Relaxed structures: Al0.8125Ga0.1875As0.3125P0.6875/Ge on Ge(110)

Each layer is strained to the substrate's lattice, and an alloy is one quasirandom cell.

A superlattice of the two layers (Al26As10Ga6Ge64P22), relaxed in r2SCAN:
128
Lattice="7.9903 0 0 0 11.3 0 0 0 31.4067" pbc="T T T"
As 1.997 4.179 1.016
As 5.994 4.175 1.001
Al 0.001 5.627 1.028
Al 3.995 5.622 1.011
P 1.998 9.828 0.998
P 5.993 9.826 1.012
Al 0.003 11.187 0.993
Al 3.992 11.193 1.013
P 0.01 1.293 2.911
P 3.986 1.296 2.946
Al 5.996 2.617 2.893
Al 1.995 2.661 2.945
P 0.009 7.021 2.949
P 3.987 7.024 2.918
Al 1.998 8.377 2.9
Al 5.992 8.365 2.913
P 1.998 4.162 4.804
As 5.994 4.163 4.793
Ga 0.044 5.587 4.847
Ga 3.952 5.563 4.786
P 1.999 9.813 4.804
P 5.992 9.813 4.807
Ga 0 11.154 4.79
Al 3.995 11.176 4.845
Al 2.043 2.728 6.704
Al 5.946 2.69 6.74
Al 1.954 8.43 6.74
Al 6.038 8.422 6.735
As 0.008 1.315 6.753
P 3.986 1.304 6.757
P 0.008 7.026 6.761
As 3.99 7.03 6.752
As 1.995 4.166 8.683
As 5.996 4.165 8.684
Al 0.002 5.622 8.684
Al 3.994 5.593 8.727
P 1.998 9.815 8.676
P 5.993 9.814 8.675
Al 0.006 11.158 8.722
Al 3.989 11.188 8.684
P 0.008 1.301 10.61
P 3.987 1.3 10.613
Al 5.997 2.636 10.593
Al 1.994 2.674 10.627
P 0.007 7.026 10.607
P 3.988 7.03 10.61
Al 1.999 8.386 10.583
Al 5.991 8.379 10.588
P 1.997 4.156 12.482
As 5.992 4.156 12.496
Ga 3.951 5.544 12.471
Ga 0.042 5.568 12.51
P 1.999 9.807 12.483
P 5.991 9.807 12.481
Ga 0 11.144 12.487
Al 3.994 11.169 12.523
P 3.985 1.337 14.417
As 0.007 1.36 14.425
Al 2.05 2.771 14.416
P 0.009 7.009 14.415
As 3.988 7.031 14.423
Al 1.944 8.426 14.416
Al 6.047 8.412 14.404
Al 5.937 2.727 14.473
Ge 3.992 0.042 16.421
Ge 2.001 4.269 16.374
Ge 5.989 4.267 16.391
Ge 0.001 5.698 16.41
Ge 1.992 9.916 16.383
Ge 5.998 9.915 16.369
Ge 0.003 0.03 16.489
Ge 3.994 5.684 16.48
Ge 3.996 1.524 18.389
Ge 7.989 1.525 18.426
Ge 1.994 2.94 18.424
Ge 5.996 2.944 18.439
Ge 3.996 7.172 18.423
Ge 7.989 7.171 18.386
Ge 2 8.585 18.428
Ge 5.99 8.59 18.421
Ge 0 0.099 20.416
Ge 3.995 0.1 20.393
Ge 1.998 4.336 20.427
Ge 5.992 4.336 20.438
Ge 3.995 5.75 20.418
Ge -0.001 5.751 20.394
Ge 1.997 9.985 20.429
Ge 5.993 9.986 20.427
Ge 0 1.508 22.415
Ge 3.995 1.507 22.401
Ge 1.997 2.923 22.423
Ge 5.993 2.922 22.428
Ge 0 7.162 22.401
Ge 3.995 7.163 22.415
Ge 1.998 8.576 22.429
Ge 5.992 8.576 22.427
Ge 0 0.098 24.413
Ge 3.995 0.098 24.407
Ge 1.998 4.336 24.421
Ge 5.992 4.336 24.421
Ge 0 5.75 24.404
Ge 3.995 5.749 24.411
Ge 1.997 9.983 24.433
Ge 5.993 9.983 24.433
Ge 0 1.514 26.404
Ge 3.995 1.514 26.402
Ge 1.997 2.93 26.424
Ge 5.993 2.929 26.42
Ge 0 7.154 26.41
Ge 3.995 7.155 26.411
Ge 1.998 8.568 26.435
Ge 5.992 8.568 26.436
Ge 0.001 0.11 28.397
Ge 3.995 0.11 28.4
Ge 1.998 4.344 28.428
Ge 5.992 4.345 28.419
Ge 0 5.766 28.423
Ge 3.996 5.766 28.419
Ge 1.997 9.997 28.428
Ge 5.993 9.998 28.431
Ge 5.993 2.837 30.348
Ge 1.997 2.834 30.361
Ge 1.999 8.535 30.402
Ge 5.992 8.541 30.408
Ge 3.997 1.415 30.461
Ge 7.989 1.415 30.453
Ge 3.997 7.113 30.461
Ge 7.989 7.114 30.469
